Relaxed surfaces of SnMgGa2Li4O8 (P43)

Miller indices refer to the conventional cell with roughly a = 8.4 Å, c = 8.4 Å. A slab's termination, or an adsorbate's site, needn't be the most stable one. Unless it was free, the lattice is the bulk crystal's, which may come from another functional.

A (100) slab (16 Ga, 32 Li, 8 Mg, 64 O and 8 Sn atoms), relaxed in r2SCAN:
128
Lattice="8.4053 0 0 0 8.4126 0 0 0 29.2978" pbc="T T F"
O 1.176 6.38 7.09
Li 5.206 0.19 7.249
O 7.402 0.202 7.239
O 7.177 4.085 7.221
O 3.085 8.245 7.172
Sn 1.044 0.004 7.312
O 0.931 2.053 7.251
O 5.317 2.218 7.25
Li 1.041 4.135 7.347
O 5.088 6.156 7.304
Li 3.3 2.09 7.373
Ga 5.261 4.122 7.402
O 3.25 4.298 7.352
Li 7.559 5.997 7.383
Ga 3.094 6.287 7.365
Ga 7.28 2.178 7.457
O 1.028 0.04 9.333
O 3.182 6.237 9.33
Mg 7.363 0.052 9.432
Mg 1.001 2.138 9.406
Li 5.312 2.084 9.386
O 7.37 2.099 9.353
O 3.134 2.186 9.426
O 1.154 4.196 9.388
Ga 3.064 4.195 9.374
O 5.115 4.261 9.366
Sn 5.28 6.335 9.391
O 7.304 6.353 9.377
Li 3.108 8.411 9.419
Li 7.452 4.159 9.468
O 5.248 8.383 9.479
Li 1.043 6.322 9.555
Li 7.381 2.073 11.387
Mg 1.041 4.25 11.443
O 3.148 4.158 11.406
O 1.113 2.14 11.492
Sn 3.13 2.107 11.492
Li 5.271 4.223 11.469
Li 3.102 6.303 11.517
O 5.28 6.411 11.457
Mg 7.408 6.358 11.485
Li 0.914 8.409 11.486
Ga 5.343 8.406 11.527
O 7.248 8.402 11.488
O 3.291 0.038 11.602
O 5.207 2.018 11.636
O 7.366 4.255 11.557
O 1.044 6.303 11.603
Ga 1.08 6.302 13.51
O 5.177 0.063 13.556
O 3.25 1.989 13.586
Ga 5.259 2.049 13.647
Li 1.038 2.108 13.58
Sn 7.366 4.215 13.577
O 1.02 4.298 13.584
Li 3.136 4.26 13.594
O 7.456 6.27 13.609
Li 5.249 6.36 13.581
O 1.19 8.331 13.642
Ga 3.202 8.357 13.594
Li 7.31 8.392 13.551
O 7.249 2.144 13.731
O 5.27 4.095 13.695
O 3.108 6.372 13.676
O 5.297 2.166 15.622
O 1.156 6.35 15.567
O 3.135 8.302 15.603
Sn 1.04 0.009 15.721
Li 5.27 0.053 15.704
O 7.385 0.091 15.714
O 0.95 2.064 15.689
Li 3.156 2.153 15.717
O 7.215 4.124 15.656
Li 1.096 4.186 15.747
Ga 5.203 4.15 15.703
O 3.228 4.269 15.742
O 5.155 6.195 15.712
Ga 3.146 6.255 15.651
Li 7.367 6.314 15.717
Ga 7.325 2.096 15.788
O 1.039 0.049 17.74
O 7.361 2.097 17.695
O 5.114 4.244 17.695
O 3.198 6.225 17.661
Li 3.134 0.016 17.829
Li 5.304 2.097 17.781
Mg 0.998 2.151 17.813
O 3.126 2.205 17.841
O 1.157 4.196 17.809
Ga 3.062 4.199 17.771
Li 7.491 4.202 17.812
Sn 5.275 6.313 17.806
O 7.292 6.346 17.806
Mg 7.365 0.043 17.855
Li 1.025 6.28 17.911
O 5.257 8.364 17.892
Li 7.363 2.116 19.742
O 3.157 4.176 19.819
Li 0.953 8.365 19.83
O 3.29 0.055 19.932
O 1.102 2.147 19.921
Sn 3.125 2.129 19.907
Li 5.297 4.204 19.879
Mg 1.042 4.258 19.866
O 1.035 6.306 19.945
Li 3.094 6.291 19.912
Mg 7.404 6.344 19.892
O 5.271 6.393 19.872
Ga 5.342 8.401 19.924
O 7.251 8.402 19.91
O 5.223 2.031 19.967
O 7.378 4.246 19.964
Ga 1.125 6.384 21.841
O 5.156 0.092 21.946
Li 0.846 1.791 21.915
Ga 5.312 2.08 21.932
Li 5.105 6.297 21.925
Ga 3.145 8.328 21.895
O 3.318 1.949 21.994
Sn 7.362 4.21 21.986
Li 3.199 4.396 22.049
O 7.474 6.259 22.047
O 3.089 6.424 22.047
Li 7.364 8.341 21.951
O 5.32 4.039 22.126
O 1.003 4.408 22.059
O 1.228 8.292 22.077
O 7.23 2.173 22.208
